Relaxed crystal structures

Pb6LaO7Br (Cmcm), relaxed in r2SCAN+rVV10:
{"group": "Cmcm", "cell": {"a": 9.591, "b": 15.971, "c": 8.159}, "sites": [["Pb", "8f", 0, 0.2346, 0.011], ["Pb", "8g", 0.2086, 0.6044, 0.25], ["Pb", "8g", 0.2401, 0.8658, 0.25], ["La", "4a", 0, 0, 0], ["O", "4c", 0, 0.809, 0.25], ["O", "8g", 0.1548, 0.9913, 0.25], ["O", "16h", 0.1523, 0.1331, 0.0297], ["Br", "4b", 0, 0.5, 0]]}

Pb2GaO3Br (P3), relaxed in r2SCAN+rVV10:
{"group": "P3", "cell": {"a": 5.498, "c": 5.909}, "sites": [["Pb", "1b", "1/3", "2/3", 0.271], ["Pb", "1c", "2/3", "1/3", 0.7108], ["Ga", "1a", 0, 0, 0.538], ["O", "3d", 0.3264, 0.0033, 0.4878], ["Br", "1a", 0, 0, 0.9702]]}

LiPb2O2Br (Cm), relaxed in r2SCAN+rVV10:
{"group": "Cm", "cell": {"a": 11.462, "b": 3.752, "c": 6.149, "beta": 104.8}, "sites": [["Pb", "2a", 0.009, 0, 0.77], ["Pb", "2a", 0.5234, 0, 0.2585], ["O", "2a", 0.9271, 0, 0.061], ["O", "2a", 0.6024, 0, 0.9551], ["Li", "2a", 0.7688, 0, 0.0924], ["Br", "2a", 0.2684, 0, 0.4191]]}

LiPb2O2Cl (Cm), relaxed in r2SCAN+rVV10:
{"group": "Cm", "cell": {"a": 11.36, "b": 3.687, "c": 6.236, "beta": 106.96}, "sites": [["Pb", "2a", 0.009, 0, 0.77], ["Pb", "2a", 0.5385, 0, 0.2622], ["O", "2a", 0.9357, 0, 0.0636], ["O", "2a", 0.6084, 0, 0.9548], ["Li", "2a", 0.7784, 0, 0.1045], ["Cl", "2a", 0.2816, 0, 0.377]]}

LiPb2O2Cl (Cmc21), relaxed in r2SCAN+rVV10:
{"group": "Cmc2_1", "cell": {"a": 3.628, "b": 11.376, "c": 12.193}, "sites": [["Pb", "4a", 0, 0.0823, 0.885], ["Pb", "4a", 0, 0.5345, 0.1292], ["O", "4a", 0, 0.9637, 0.032], ["O", "4a", 0, 0.6538, 0.9749], ["Li", "4a", 0, 0.7996, 0.0496], ["Cl", "4a", 0, 0.2617, 0.181]]}

PbInO2Cl (P4mm), relaxed in r2SCAN+rVV10:
{"group": "P4mm", "cell": {"a": 4.023, "c": 6.234}, "sites": [["Pb", "1a", 0, 0, 0], ["O", "2c", 0.5, 0, 0.2101], ["In", "1b", 0.5, 0.5, 0.3229], ["Cl", "1b", 0.5, 0.5, 0.7143]]}

LiPb2O2Cl (Cm), relaxed in LDA:
{"group": "Cm", "cell": {"a": 11.195, "b": 3.646, "c": 6.091, "beta": 107.79}, "sites": [["Pb", "2a", 0.009, 0, 0.77], ["Pb", "2a", 0.5437, 0, 0.2744], ["O", "2a", 0.9385, 0, 0.0721], ["O", "2a", 0.6108, 0, 0.9592], ["Li", "2a", 0.7815, 0, 0.1109], ["Cl", "2a", 0.2857, 0, 0.3855]]}
